Relaxed structures: R-3m Bi(0001) on Fm-3m CdO(100)

3 cells of Bi(0001) on 5 of CdO(100), with [1-210] along [001]; the film is strained by +4.0% and +0.1% in the plane and −2.5% along its normal. The learned potential PET-MAD placed the film on the substrate, for up to three pairs of terminations. DFT then relaxed up to 6 Å on each side of the interface, with the rest of the substrate held and the rest of the film rigid, and the same atoms of each slab alone.

The interface (Bi18Cd50O50), relaxed in r2SCAN+rVV10:
118
Lattice="3.3274 3.3274 0 -9.9822 6.6548 0 0 0 48" pbc="T T F"
Cd -1.663 1.662 7.263
O -3.328 3.326 7.255
O 0 3.326 7.255
O 3.327 3.326 7.255
Cd -4.99 4.989 7.263
Cd -1.663 4.989 7.263
O -6.655 6.654 7.255
O -3.328 6.654 7.255
Cd -8.318 8.317 7.263
Cd -4.99 8.317 7.263
O -1.668 1.662 9.599
O 1.66 1.662 9.599
Cd -3.33 3.325 9.586
Cd -0.003 3.325 9.586
Cd 3.325 3.325 9.586
O -4.995 4.989 9.599
O -1.668 4.989 9.599
Cd -6.657 6.652 9.586
Cd -3.33 6.652 9.586
O -4.995 8.317 9.599
O 0 0 11.927
Cd -1.664 1.664 11.927
Cd 1.664 1.664 11.927
O -3.327 3.327 11.927
O 0 3.327 11.927
Cd -4.991 4.991 11.927
Cd -1.664 4.991 11.927
O -6.655 6.655 11.927
O -3.327 6.655 11.927
Cd -4.991 8.319 11.927
Cd 0 0 14.279
O -1.664 1.664 14.279
O 1.664 1.664 14.279
Cd -3.327 3.327 14.279
Cd 0 3.327 14.279
O -4.991 4.991 14.279
O -1.664 4.991 14.279
Cd -6.655 6.655 14.279
Cd -3.327 6.655 14.279
O -4.991 8.319 14.279
O 0 0 16.632
Cd -1.664 1.664 16.632
Cd 1.664 1.664 16.632
O -3.327 3.327 16.632
O 0 3.327 16.632
Cd -4.991 4.991 16.632
Cd -1.664 4.991 16.632
O -6.655 6.655 16.632
O -3.327 6.655 16.632
Cd -4.991 8.319 16.632
Cd 0 0 18.985
O -1.664 1.664 18.985
O 1.664 1.664 18.985
Cd -3.327 3.327 18.985
Cd 0 3.327 18.985
O -4.991 4.991 18.985
O -1.664 4.991 18.985
Cd -6.655 6.655 18.985
Cd -3.327 6.655 18.985
O -4.991 8.319 18.985
O 0 0 21.338
Cd -1.664 1.664 21.338
Cd 1.664 1.664 21.338
O -3.327 3.327 21.338
O 0 3.327 21.338
Cd -4.991 4.991 21.338
Cd -1.664 4.991 21.338
O -6.655 6.655 21.338
O -3.327 6.655 21.338
Cd -4.991 8.319 21.338
Cd 0 0 23.691
O -1.664 1.664 23.691
O 1.664 1.664 23.691
Cd -3.327 3.327 23.691
Cd 0 3.327 23.691
O -4.991 4.991 23.691
O -1.664 4.991 23.691
Cd -6.655 6.655 23.691
Cd -3.327 6.655 23.691
O -4.991 8.319 23.691
Cd -1.667 1.667 26.02
O -3.337 3.337 26.038
O -0.005 3.333 26.036
Cd -4.989 4.988 26.022
Cd -1.666 4.993 26.035
O -6.641 6.64 26.028
O -9.981 6.654 26.032
O -3.325 6.652 26.02
Cd -8.315 8.314 26.013
Cd -4.989 8.316 26.026
Cd -0.009 0.008 28.344
Cd 0.021 3.306 28.34
Cd -6.673 6.672 28.345
Cd -3.331 6.657 28.338
O -8.3 8.3 28.332
O -1.675 1.675 28.352
Cd -3.31 3.309 28.365
O -4.994 4.992 28.41
O -1.704 5.03 28.389
O -4.957 8.284 28.362
Bi -5.028 5.047 31.118
Bi -0.581 3.925 31.267
Bi -6.139 9.483 31.327
Bi -3.183 3.196 32.786
Bi -4.246 7.587 32.804
Bi 1.263 2.076 32.884
Bi -1.271 1.291 35.2
Bi -2.374 5.725 35.198
Bi -6.81 6.833 35.187
Bi -0.518 3.861 36.765
Bi -4.955 4.97 36.765
Bi -6.064 9.407 36.765
Bi 1.369 1.993 39.276
Bi -3.068 3.102 39.276
Bi -4.177 7.538 39.276
Bi -1.195 1.226 40.83
Bi -2.304 5.663 40.83
Bi -6.74 6.772 40.83

The strained slab of R-3m Bi(0001) alone (Bi18), relaxed in r2SCAN+rVV10:
18
Lattice="3.3274 3.3274 0 -9.9822 6.6548 0 0 0 23.04" pbc="T T F"
Bi -0.558 3.902 6.702
Bi -4.993 5.011 6.697
Bi -6.103 9.447 6.7
Bi 1.303 2.038 8.291
Bi -3.135 3.148 8.292
Bi -4.241 7.584 8.29
Bi -1.248 1.254 10.715
Bi -2.357 5.691 10.715
Bi -6.793 6.8 10.715
Bi -0.495 3.826 12.282
Bi -4.932 4.935 12.282
Bi -6.041 9.372 12.282
Bi 1.392 1.958 14.793
Bi -3.045 3.067 14.793
Bi -4.154 7.503 14.793
Bi -1.171 1.191 16.346
Bi -2.28 5.628 16.346
Bi -6.717 6.737 16.346
